Relaxed structures from a DFT study of interstitial H in Al2O3 (R-3c)

They can include metastable forms and reference structures, such as a clean host or a free molecule. Learned potentials proposed many of the starting structures, and made any amorphous part.

A periodic cell (Al76HO114, charge +1), relaxed in HSE06:
191
Lattice="4.7529 10.9763 -4.3267 7.1293 -9.6043 -4.3267 -11.8822 -1.372 -4.3267" pbc="T T T"
O -0.728 -1.485 -11.9
O 1.648 0.111 -11.905
O -0.922 1.369 -11.897
Al 0.002 -0.005 -11.062
Al 0.002 -2.747 -10.576
Al -2.379 1.367 -10.578
Al 2.382 1.372 -10.583
O -1.646 -5.377 -9.736
O -3.831 -4.117 -9.735
O 0.925 -4.12 -9.735
O -1.646 -2.857 -9.734
O 3.105 -2.858 -9.731
O -4.026 -1.261 -9.738
O 0.728 -1.261 -9.735
O 5.48 -1.26 -9.734
O -1.455 0 -9.73
O 3.297 0 -9.738
O -4.021 1.261 -9.726
O 0.729 1.257 -9.745
O 5.477 1.259 -9.736
O -1.65 2.853 -9.739
O 3.11 2.859 -9.745
O -3.827 4.109 -9.723
O 0.926 4.119 -9.748
O -1.647 5.374 -9.733
Al 0.004 2.746 -8.952
Al -4.752 -5.483 -8.89
Al -0.001 -5.491 -8.894
Al -2.377 -1.38 -8.9
Al 2.378 -1.369 -8.896
Al 7.127 -1.374 -8.889
Al -4.753 2.74 -8.892
Al 4.755 2.744 -8.896
Al -2.378 6.86 -8.896
Al -4.756 -8.232 -8.395
Al -2.376 -4.118 -8.413
Al 2.352 -4.104 -8.409
Al -4.763 -0.008 -8.423
Al 0.004 -0.005 -8.419
Al 4.756 -0.003 -8.416
Al 9.503 -0.005 -8.404
Al -2.369 4.118 -8.413
Al 2.395 4.126 -8.431
Al -4.753 8.23 -8.415
O -0.922 -9.605 -7.577
O -3.105 -8.346 -7.576
O -5.483 -6.748 -7.569
O -0.726 -6.746 -7.575
O -3.298 -5.487 -7.574
O 1.455 -5.487 -7.57
O -5.484 -4.228 -7.571
O -0.728 -4.225 -7.571
O 4.01 -4.219 -7.555
O -3.105 -2.636 -7.57
O 1.642 -2.626 -7.57
O 6.4 -2.634 -7.569
O -5.679 -1.374 -7.574
O -0.926 -1.365 -7.564
O 3.829 -1.37 -7.57
O 8.586 -1.376 -7.569
O -3.115 -0.132 -7.578
O 1.648 -0.109 -7.574
O 6.402 -0.114 -7.571
O -5.463 1.483 -7.563
O -0.725 1.494 -7.569
O 4.035 1.482 -7.574
O 8.779 1.483 -7.571
O 1.488 2.733 -7.609
O 6.212 2.744 -7.572
O -5.464 3.997 -7.567
O -0.706 4.007 -7.583
O 4.032 4.006 -7.574
O 8.777 4.003 -7.571
O -7.852 5.597 -7.57
O -3.098 5.596 -7.567
O 1.653 5.597 -7.576
O -5.673 6.86 -7.57
O -0.922 6.86 -7.571
O -3.107 8.118 -7.572
O -3.252 2.739 -7.525
Al -2.38 1.307 -6.771
Al -7.132 -6.86 -6.73
Al -2.374 -6.858 -6.741
Al 2.365 -6.86 -6.724
Al -4.759 -2.746 -6.733
Al -0.004 -2.743 -6.729
Al 4.754 -2.733 -6.72
Al 9.509 -2.745 -6.729
Al -7.126 1.372 -6.733
Al 2.404 1.356 -6.737
Al 7.128 1.369 -6.734
Al -4.748 5.492 -6.731
Al 0.006 5.505 -6.732
Al 4.756 5.49 -6.729
Al -2.384 9.601 -6.732
Al 0.11 2.777 -6.377
Al -4.753 -5.482 -6.252
Al -7.137 -1.376 -6.256
Al -2.383 -1.389 -6.251
Al 2.374 -1.376 -6.251
Al 4.758 2.748 -6.251
Al -2.377 6.867 -6.253
Al 2.365 -9.616 -6.236
Al 0 -5.484 -6.249
Al 4.75 -5.486 -6.218
Al 7.13 -1.374 -6.248
Al -9.499 2.747 -6.25
Al -4.746 2.746 -6.243
Al 2.382 6.853 -6.249
Al 7.131 6.859 -6.244
O 3.105 -8.124 -5.415
O 0.922 -6.86 -5.41
O 5.673 -6.859 -5.402
O -1.647 -5.595 -5.411
O 3.102 -5.601 -5.405
O 7.86 -5.599 -5.403
O -8.779 -4.005 -5.408
O -4.026 -4.002 -5.407
O 0.725 -4 -5.407
O 5.479 -4.003 -5.403
O -6.211 -2.744 -5.411
O -1.457 -2.738 -5.402
O 3.295 -2.743 -5.405
O -8.785 -1.483 -5.416
O -4.028 -1.481 -5.408
O 0.723 -1.478 -5.41
O 5.478 -1.483 -5.407
O -6.408 0.111 -5.416
O -1.664 0.14 -5.408
O 3.095 0.113 -5.409
O -8.586 1.372 -5.41
O -3.802 1.377 -5.393
O 0.908 1.392 -5.425
O 5.673 1.373 -5.408
O -6.395 2.63 -5.407
O 3.103 2.632 -5.414
O -4.012 4.226 -5.4
O 0.743 4.229 -5.425
O 5.484 4.226 -5.404
O -1.454 5.497 -5.402
O 3.304 5.488 -5.408
O 0.73 6.747 -5.407
O 5.485 6.746 -5.404
O 3.106 8.343 -5.408
O 0.921 9.598 -5.399
O -1.515 2.715 -5.335
Al 4.749 -8.235 -4.562
Al -2.378 -4.115 -4.565
Al 2.371 -4.113 -4.562
Al -9.507 -0.001 -4.571
Al -4.79 -0.023 -4.568
Al 0.001 -0.001 -4.581
Al 4.748 0 -4.569
H -0.927 2.458 -4.581
Al 2.386 4.12 -4.567
Al 4.755 8.228 -4.564
Al -2.411 4.207 -4.511
Al 2.375 -6.859 -4.082
Al -4.756 -2.75 -4.086
Al -0.002 -2.74 -4.084
Al 4.749 -2.743 -4.081
Al -7.135 1.374 -4.087
Al 2.376 1.382 -4.088
Al 0.012 5.497 -4.086
Al 4.761 5.488 -4.084
Al -2.489 1.292 -4.018
O -0.739 -1.237 -3.25
O -5.477 1.255 -3.252
O -0.764 1.325 -3.301
O -3.104 2.853 -3.253
O 1.65 -5.375 -3.242
O -0.92 -4.111 -3.242
O 3.829 -4.116 -3.24
O -3.107 -2.862 -3.242
O 1.644 -2.851 -3.244
O -5.494 -1.268 -3.248
O 4.017 -1.257 -3.248
O -3.33 -0.048 -3.222
O 1.434 0.015 -3.25
O 4.023 1.263 -3.249
O 1.641 2.859 -3.245
O -0.921 4.125 -3.237
O 3.836 4.115 -3.246
O 1.653 5.375 -3.246
Al -2.378 -1.397 -2.384
Al 2.372 -1.371 -2.406
Al 0.012 2.763 -2.358
Al 0.003 -0.012 -1.916
O 0.919 -1.376 -1.085
O -1.649 -0.104 -1.094
O 0.717 1.482 -1.091

A periodic cell (Al76HO114, charge -1), relaxed in HSE06:
191
Lattice="4.7529 10.9763 -4.3267 7.1293 -9.6043 -4.3267 -11.8822 -1.372 -4.3267" pbc="T T T"
O -0.731 -1.482 -11.901
O 1.641 0.112 -11.9
O -0.925 1.372 -11.899
Al -0.003 0.002 -11.059
Al 0.001 -2.74 -10.576
Al -2.384 1.366 -10.569
Al 2.378 1.369 -10.574
O -1.432 -0.005 -9.752
O -1.651 -5.369 -9.734
O -3.835 -4.117 -9.734
O 0.921 -4.109 -9.73
O -1.647 -2.855 -9.739
O 3.109 -2.846 -9.738
O -4.027 -1.273 -9.714
O 0.738 -1.262 -9.737
O 5.484 -1.26 -9.732
O 3.3 -0.001 -9.733
O -4.014 1.266 -9.714
O 0.734 1.259 -9.733
O 5.486 1.26 -9.749
O -1.647 2.853 -9.734
O 3.106 2.854 -9.732
O -3.834 4.117 -9.739
O 0.923 4.103 -9.735
O -1.655 5.371 -9.734
Al -4.76 -5.488 -8.891
Al 0 -5.488 -8.892
Al -2.376 -1.364 -8.91
Al 2.384 -1.368 -8.893
Al 7.133 -1.359 -8.891
Al -4.761 2.741 -8.91
Al 0.002 2.738 -8.891
Al 4.762 2.733 -8.891
Al -2.377 6.86 -8.892
Al -4.761 -8.236 -8.414
Al -2.377 -4.117 -8.414
Al 2.382 -4.117 -8.415
Al 0.003 -0.008 -8.413
Al 4.766 0.003 -8.415
Al 9.496 0.01 -8.415
Al -2.376 4.116 -8.414
Al 2.383 4.111 -8.414
Al -4.756 8.238 -8.415
Al -4.754 0 -8.139
O -0.945 -9.6 -7.554
O -3.115 -8.343 -7.569
O -5.486 -6.758 -7.568
O -0.73 -6.75 -7.567
O -3.298 -5.496 -7.576
O 1.458 -5.488 -7.572
O -5.487 -4.251 -7.571
O -0.726 -4.236 -7.572
O 4.029 -4.222 -7.573
O -3.1 -2.639 -7.571
O 1.66 -2.637 -7.571
O 6.403 -2.63 -7.573
O -5.742 -1.502 -7.622
O -0.884 -1.4 -7.575
O 3.834 -1.371 -7.574
O 8.586 -1.369 -7.574
O -2.958 -0.106 -7.622
O 1.653 -0.114 -7.571
O 6.404 -0.107 -7.557
O -0.705 1.49 -7.571
O 4.027 1.48 -7.574
O 8.772 1.484 -7.558
O -5.56 1.607 -7.622
O 1.466 2.744 -7.568
O 6.21 2.739 -7.557
O -3.295 2.751 -7.571
O -0.721 4.008 -7.576
O 4.026 4.001 -7.573
O 8.774 4.004 -7.574
O -5.476 4.051 -7.575
O -7.858 5.604 -7.571
O -3.099 5.605 -7.572
O 1.652 5.59 -7.569
O -5.677 6.872 -7.571
O -0.92 6.859 -7.567
O -3.107 8.123 -7.572
Al -7.137 -6.866 -6.73
Al -2.378 -6.865 -6.73
Al 2.378 -6.869 -6.738
Al -4.749 -2.779 -6.716
Al 0.016 -2.76 -6.731
Al 4.756 -2.744 -6.732
Al 9.504 -2.736 -6.73
Al -7.162 1.386 -6.717
Al -2.349 1.393 -6.716
Al 2.384 1.368 -6.73
Al -4.749 5.51 -6.731
Al 0.004 5.489 -6.73
Al 4.751 5.485 -6.732
Al -2.37 9.61 -6.738
Al 7.129 1.372 -6.639
H -4.753 0 -6.49
Al 2.376 -9.605 -6.341
Al -7.158 -1.393 -6.263
Al -2.345 -1.386 -6.263
Al -4.757 2.779 -6.263
Al -4.758 -5.511 -6.249
Al 0.001 -5.497 -6.249
Al 4.749 -5.489 -6.248
Al 2.379 -1.376 -6.25
Al 7.127 -1.363 -6.242
Al 4.761 2.741 -6.242
Al -9.523 2.759 -6.249
Al 0.021 2.751 -6.249
Al -2.37 6.865 -6.249
Al 2.377 6.863 -6.247
Al 7.124 6.859 -6.25
O 3.101 -8.126 -5.422
O 0.919 -6.864 -5.405
O 5.671 -6.862 -5.405
O -1.648 -5.605 -5.408
O 3.102 -5.602 -5.407
O 7.845 -5.596 -5.409
O -4.031 -4.052 -5.404
O -8.785 -4.009 -5.404
O 0.733 -4.014 -5.412
O 5.476 -4.01 -5.406
O -6.211 -2.752 -5.408
O -1.438 -2.761 -5.409
O 3.291 -2.753 -5.41
O -3.947 -1.608 -5.357
O -8.801 -1.491 -5.409
O 0.734 -1.488 -5.404
O 5.464 -1.502 -5.425
O -6.548 0.105 -5.358
O -1.641 0.113 -5.408
O 3.104 0.109 -5.412
O -8.623 1.4 -5.404
O 0.928 1.37 -5.407
O 5.663 1.379 -5.387
O -3.765 1.502 -5.357
O -6.407 2.638 -5.408
O 3.105 2.635 -5.407
O -1.606 2.651 -5.404
O 0.737 4.236 -5.409
O -4.02 4.251 -5.409
O 5.472 4.25 -5.425
O -1.452 5.491 -5.409
O 3.294 5.494 -5.406
O 0.727 6.752 -5.405
O 5.476 6.758 -5.41
O 3.103 8.347 -5.407
O 0.918 9.609 -5.422
Al -4.754 0 -4.841
Al 4.739 -8.236 -4.564
Al -2.382 -4.123 -4.567
Al 2.376 -4.125 -4.566
Al -9.51 0.007 -4.567
Al -0.001 -0.001 -4.566
Al 4.759 -0.005 -4.584
Al -2.368 4.115 -4.567
Al 2.38 4.121 -4.564
Al 4.745 8.237 -4.566
Al 2.372 -6.874 -4.088
Al -4.746 -2.741 -4.069
Al -0.004 -2.749 -4.088
Al 4.744 -2.744 -4.086
Al -7.131 1.364 -4.069
Al -2.383 1.377 -4.069
Al 2.376 1.372 -4.087
Al 0 5.497 -4.087
Al 4.757 5.495 -4.086
O -5.492 -1.266 -3.266
O -3.287 -0.007 -3.266
O -5.48 1.273 -3.266
O 1.648 -5.38 -3.247
O -0.918 -4.123 -3.247
O 3.828 -4.12 -3.244
O -3.097 -2.879 -3.228
O 1.639 -2.864 -3.244
O -0.729 -1.264 -3.246
O 3.982 -1.28 -3.248
O 1.447 0.002 -3.245
O -0.728 1.262 -3.241
O 4.017 1.259 -3.245
O -3.089 2.874 -3.228
O 1.642 2.859 -3.249
O -0.915 4.124 -3.242
O 3.814 4.132 -3.244
O 1.643 5.385 -3.241
Al -2.385 -1.369 -2.411
Al 2.354 -1.379 -2.404
Al -0.004 2.747 -2.403
Al -0.009 0.003 -1.923
O 0.91 -1.373 -1.085
O -1.652 -0.109 -1.078
O 0.723 1.485 -1.082

A periodic cell (Al76HO114, charge +1), relaxed in DD-r2SCAN (32.2% exact exchange):
191
Lattice="4.7188 10.8976 -4.2966 7.0782 -9.5354 -4.2966 -11.797 -1.3622 -4.2966" pbc="T T T"
O -0.724 -1.473 -11.817
O 1.635 0.11 -11.822
O -0.915 1.36 -11.814
Al 0.002 -0.004 -10.984
Al 0.002 -2.726 -10.503
Al -2.362 1.358 -10.505
Al 2.365 1.363 -10.509
O -1.634 -5.338 -9.668
O -3.804 -4.087 -9.667
O 0.918 -4.09 -9.666
O -1.634 -2.836 -9.666
O 3.082 -2.837 -9.663
O -3.997 -1.253 -9.669
O 0.723 -1.252 -9.667
O 5.441 -1.252 -9.666
O -1.446 0.001 -9.662
O 3.272 0.001 -9.669
O 0.724 1.249 -9.676
O -3.992 1.253 -9.658
O 5.439 1.251 -9.667
O -1.638 2.832 -9.67
O 3.088 2.838 -9.676
O -3.8 4.081 -9.655
O 0.919 4.09 -9.68
O -1.635 5.337 -9.664
Al 0.004 2.727 -8.888
Al -0.001 -5.451 -8.831
Al -4.718 -5.444 -8.827
Al -2.361 -1.37 -8.837
Al 2.361 -1.359 -8.833
Al 7.076 -1.364 -8.826
Al -4.719 2.721 -8.829
Al 4.721 2.724 -8.833
Al -2.361 6.811 -8.833
Al -2.359 -4.088 -8.355
Al 2.335 -4.074 -8.351
Al -4.729 -0.007 -8.364
Al 0.003 -0.004 -8.361
Al 4.722 -0.003 -8.357
Al -2.352 4.089 -8.355
Al 2.377 4.097 -8.373
Al -4.719 8.172 -8.357
Al -4.722 -8.172 -8.337
Al 9.435 -0.004 -8.346
O 1.477 2.714 -7.556
O -0.915 -9.536 -7.523
O -3.083 -8.285 -7.522
O -5.444 -6.7 -7.516
O -0.721 -6.698 -7.522
O -3.274 -5.447 -7.521
O 1.445 -5.447 -7.517
O -5.445 -4.197 -7.518
O -0.723 -4.194 -7.518
O 3.981 -4.188 -7.503
O -3.083 -2.618 -7.517
O 1.63 -2.607 -7.516
O 6.354 -2.616 -7.516
O -5.637 -1.364 -7.52
O -0.918 -1.354 -7.511
O 3.802 -1.36 -7.517
O 8.524 -1.366 -7.516
O -3.093 -0.13 -7.525
O 1.636 -0.107 -7.521
O 6.355 -0.113 -7.518
O -5.424 1.472 -7.51
O -0.72 1.483 -7.516
O 4.006 1.471 -7.521
O 8.715 1.472 -7.518
O -3.228 2.721 -7.472
O 6.168 2.724 -7.518
O -5.426 3.97 -7.514
O -0.702 3.979 -7.53
O 4.002 3.978 -7.521
O 8.714 3.975 -7.518
O -7.797 5.557 -7.517
O -3.077 5.556 -7.514
O 1.641 5.556 -7.522
O -5.632 6.811 -7.517
O -0.915 6.811 -7.518
O -3.085 8.061 -7.519
Al -7.081 -6.81 -6.682
Al -2.357 -6.809 -6.692
Al 2.348 -6.81 -6.676
Al -4.724 -2.725 -6.685
Al -0.004 -2.723 -6.681
Al 4.719 -2.713 -6.672
Al 9.44 -2.725 -6.681
Al -2.364 1.299 -6.722
Al 2.386 1.347 -6.689
Al -7.075 1.362 -6.684
Al 7.077 1.359 -6.685
Al -4.715 5.453 -6.684
Al 0.005 5.466 -6.684
Al 4.722 5.451 -6.681
Al -2.367 9.533 -6.684
Al 0.108 2.756 -6.334
Al 2.348 -9.547 -6.194
Al -4.719 -5.443 -6.209
Al 0 -5.444 -6.206
Al 4.715 -5.447 -6.176
Al -7.085 -1.366 -6.212
Al -2.366 -1.378 -6.207
Al 2.356 -1.366 -6.207
Al 7.079 -1.364 -6.205
Al -9.431 2.728 -6.206
Al -4.712 2.727 -6.2
Al 4.723 2.729 -6.208
Al -2.361 6.818 -6.21
Al 2.364 6.804 -6.206
Al 7.08 6.81 -6.201
O 3.083 -8.066 -5.376
O 0.915 -6.81 -5.372
O 5.632 -6.809 -5.364
O -1.635 -5.554 -5.373
O 3.08 -5.56 -5.367
O 7.803 -5.558 -5.364
O -8.716 -3.976 -5.37
O -3.997 -3.974 -5.369
O 0.721 -3.972 -5.369
O 5.44 -3.975 -5.365
O -6.167 -2.724 -5.373
O -1.448 -2.718 -5.364
O 3.27 -2.723 -5.367
O -8.722 -1.472 -5.377
O -3.999 -1.469 -5.37
O 0.718 -1.467 -5.372
O 5.439 -1.471 -5.369
O -6.361 0.11 -5.378
O -1.651 0.139 -5.369
O 3.073 0.112 -5.37
O -8.525 1.363 -5.372
O -3.775 1.368 -5.354
O 0.899 1.383 -5.386
O 5.632 1.364 -5.37
O -6.349 2.612 -5.369
O 3.081 2.614 -5.376
O -3.984 4.196 -5.362
O 0.737 4.197 -5.386
O 5.445 4.195 -5.366
O 3.279 5.449 -5.37
O -1.445 5.457 -5.364
O 0.725 6.699 -5.369
O 5.446 6.699 -5.366
O 3.084 8.282 -5.37
O 0.913 9.53 -5.361
O -1.507 2.695 -5.298
H -0.915 2.456 -4.554
Al 4.715 -8.175 -4.529
Al -2.361 -4.085 -4.532
Al 2.354 -4.083 -4.529
Al -9.439 -0.001 -4.538
Al -4.754 -0.021 -4.535
Al 0.002 -0.001 -4.547
Al 4.714 0 -4.536
Al 2.368 4.09 -4.534
Al -2.396 4.178 -4.479
Al 4.721 8.169 -4.531
Al 2.358 -6.81 -4.054
Al -4.721 -2.73 -4.058
Al -0.002 -2.721 -4.056
Al 4.715 -2.723 -4.053
Al -7.083 1.365 -4.059
Al 2.359 1.372 -4.059
Al 4.726 5.449 -4.056
Al 0.012 5.458 -4.058
Al -2.466 1.284 -3.991
O -0.757 1.312 -3.272
O 1.638 -5.337 -3.219
O -0.913 -4.082 -3.219
O 3.802 -4.086 -3.217
O -3.085 -2.841 -3.219
O 1.631 -2.829 -3.221
O -5.454 -1.259 -3.225
O -0.734 -1.229 -3.227
O 3.988 -1.249 -3.225
O -3.304 -0.045 -3.2
O 1.425 0.015 -3.227
O -5.438 1.248 -3.229
O 3.994 1.255 -3.226
O -3.082 2.832 -3.23
O 1.628 2.838 -3.222
O -0.914 4.093 -3.216
O 3.809 4.085 -3.223
O 1.64 5.337 -3.223
Al -2.361 -1.386 -2.366
Al 2.354 -1.36 -2.388
Al 0.012 2.742 -2.339
Al 0.002 -0.01 -1.904
O 0.911 -1.365 -1.077
O -1.638 -0.103 -1.085
O 0.713 1.471 -1.081

A periodic cell (Al76HO114, charge -1), relaxed in DD-r2SCAN (32.2% exact exchange):
191
Lattice="4.7188 10.8976 -4.2966 7.0782 -9.5354 -4.2966 -11.797 -1.3622 -4.2966" pbc="T T T"
O -0.726 -1.471 -11.818
O 1.629 0.11 -11.817
O -0.917 1.362 -11.817
Al -0.003 0.002 -10.981
Al 0 -2.72 -10.503
Al -2.367 1.356 -10.496
Al 2.361 1.359 -10.502
O -1.639 -5.331 -9.666
O -3.809 -4.088 -9.666
O 0.913 -4.079 -9.663
O -1.635 -2.834 -9.671
O 3.086 -2.826 -9.671
O 0.732 -1.253 -9.67
O 5.445 -1.251 -9.664
O -1.423 -0.005 -9.684
O 3.276 -0.001 -9.666
O 0.729 1.251 -9.665
O 5.447 1.252 -9.681
O -1.635 2.832 -9.666
O 3.084 2.832 -9.665
O -3.808 4.087 -9.671
O 0.916 4.074 -9.668
O -1.643 5.333 -9.666
O -3.997 -1.265 -9.646
O -3.985 1.257 -9.646
Al -4.726 -5.449 -8.828
Al 0 -5.449 -8.83
Al -2.359 -1.354 -8.847
Al 2.366 -1.359 -8.83
Al 7.082 -1.349 -8.828
Al -4.727 2.721 -8.847
Al 0.002 2.718 -8.828
Al 4.728 2.714 -8.828
Al -2.36 6.811 -8.83
Al -4.727 -8.178 -8.356
Al -2.36 -4.087 -8.356
Al 2.365 -4.087 -8.357
Al 0.003 -0.007 -8.355
Al 4.732 0.003 -8.357
Al 9.427 0.01 -8.357
Al -2.36 4.086 -8.356
Al 2.366 4.082 -8.356
Al -4.722 8.178 -8.357
Al -4.719 0 -8.082
O -5.7 -1.491 -7.569
O -2.938 -0.104 -7.569
O -5.52 1.594 -7.569
O -0.938 -9.531 -7.502
O -3.093 -8.283 -7.516
O -5.447 -6.711 -7.515
O -0.725 -6.702 -7.515
O -3.274 -5.457 -7.523
O 1.448 -5.449 -7.52
O -5.448 -4.221 -7.518
O -0.721 -4.205 -7.519
O 3.999 -4.191 -7.521
O -3.078 -2.621 -7.518
O 1.648 -2.619 -7.518
O 6.357 -2.612 -7.52
O -0.877 -1.39 -7.523
O 3.807 -1.361 -7.521
O 8.524 -1.359 -7.521
O 1.641 -0.112 -7.518
O 6.358 -0.106 -7.505
O -0.701 1.479 -7.518
O 3.998 1.469 -7.522
O 8.708 1.472 -7.505
O -3.271 2.731 -7.518
O 1.456 2.725 -7.515
O 6.167 2.719 -7.505
O -5.437 4.022 -7.523
O -0.717 3.98 -7.523
O 3.996 3.973 -7.52
O 8.71 3.975 -7.521
O 1.64 5.549 -7.516
O -7.803 5.563 -7.518
O -3.077 5.564 -7.519
O -5.636 6.823 -7.518
O -0.912 6.81 -7.515
O -3.085 8.065 -7.52
Al -7.086 -6.817 -6.682
Al -2.361 -6.816 -6.682
Al 2.361 -6.82 -6.69
Al -4.715 -2.76 -6.669
Al 0.016 -2.74 -6.683
Al 4.721 -2.724 -6.684
Al 9.436 -2.716 -6.682
Al -7.111 1.376 -6.669
Al -2.332 1.383 -6.669
Al 2.367 1.359 -6.682
Al 0.004 5.45 -6.682
Al 4.717 5.445 -6.684
Al -4.715 5.47 -6.683
Al -2.353 9.541 -6.69
Al 7.078 1.362 -6.592
H -4.719 0 -6.444
Al 2.359 -9.536 -6.297
Al -4.724 -5.471 -6.206
Al 0.001 -5.458 -6.207
Al 4.715 -5.45 -6.205
Al -7.107 -1.384 -6.22
Al -2.328 -1.377 -6.22
Al 2.362 -1.366 -6.207
Al 7.076 -1.354 -6.199
Al -9.455 2.739 -6.206
Al 0.021 2.731 -6.206
Al 4.727 2.721 -6.199
Al -4.723 2.759 -6.22
Al -2.353 6.816 -6.207
Al 2.36 6.814 -6.205
Al 7.073 6.809 -6.207
O 3.079 -8.068 -5.384
O 0.912 -6.815 -5.368
O 5.629 -6.813 -5.368
O -1.636 -5.564 -5.371
O 3.08 -5.562 -5.369
O 7.789 -5.555 -5.371
O -8.722 -3.981 -5.366
O -4.001 -4.023 -5.367
O 0.728 -3.986 -5.374
O 5.437 -3.983 -5.368
O -6.168 -2.732 -5.371
O -1.429 -2.741 -5.371
O 3.266 -2.733 -5.373
O -8.738 -1.48 -5.371
O 0.729 -1.476 -5.366
O 5.426 -1.491 -5.387
O -1.629 0.111 -5.371
O 3.082 0.108 -5.374
O -8.562 1.389 -5.367
O 0.921 1.36 -5.37
O -6.361 2.62 -5.371
O -1.595 2.633 -5.367
O 3.083 2.617 -5.369
O -3.991 4.22 -5.371
O 0.731 4.205 -5.371
O 5.433 4.219 -5.387
O -1.443 5.452 -5.371
O 3.269 5.455 -5.368
O 0.722 6.704 -5.368
O 5.437 6.71 -5.373
O 3.08 8.286 -5.369
O 0.91 9.54 -5.384
O -3.919 -1.595 -5.32
O -6.5 0.103 -5.32
O 5.621 1.369 -5.349
O -3.739 1.49 -5.32
Al -4.719 0 -4.807
Al 4.725 -0.006 -4.551
Al 4.704 -8.177 -4.532
Al -2.364 -4.094 -4.534
Al 2.358 -4.096 -4.533
Al -9.442 0.007 -4.534
Al -0.001 -0.001 -4.533
Al -2.352 4.086 -4.534
Al 2.362 4.091 -4.532
Al 4.711 8.177 -4.533
Al 2.355 -6.825 -4.061
Al -0.004 -2.73 -4.061
Al 4.71 -2.725 -4.058
Al 2.359 1.362 -4.059
Al 0 5.457 -4.059
Al 4.722 5.455 -4.058
Al -4.711 -2.722 -4.042
Al -7.08 1.353 -4.042
Al -2.367 1.367 -4.042
O 1.636 -5.342 -3.225
O -0.911 -4.093 -3.224
O 3.801 -4.09 -3.222
O -3.075 -2.857 -3.206
O 1.627 -2.843 -3.221
O -5.453 -1.258 -3.243
O -0.725 -1.255 -3.223
O 3.953 -1.271 -3.226
O -3.263 -0.007 -3.243
O 1.437 0.002 -3.223
O -5.442 1.264 -3.243
O -0.724 1.254 -3.218
O 3.988 1.25 -3.222
O 1.629 2.838 -3.226
O -3.067 2.852 -3.206
O -0.908 4.095 -3.22
O 3.787 4.103 -3.221
O 1.63 5.347 -3.219
Al -2.369 -1.36 -2.394
Al 2.337 -1.369 -2.386
Al -0.004 2.727 -2.386
Al -0.009 0.003 -1.91
O 0.902 -1.363 -1.077
O -1.64 -0.108 -1.071
O 0.717 1.474 -1.074
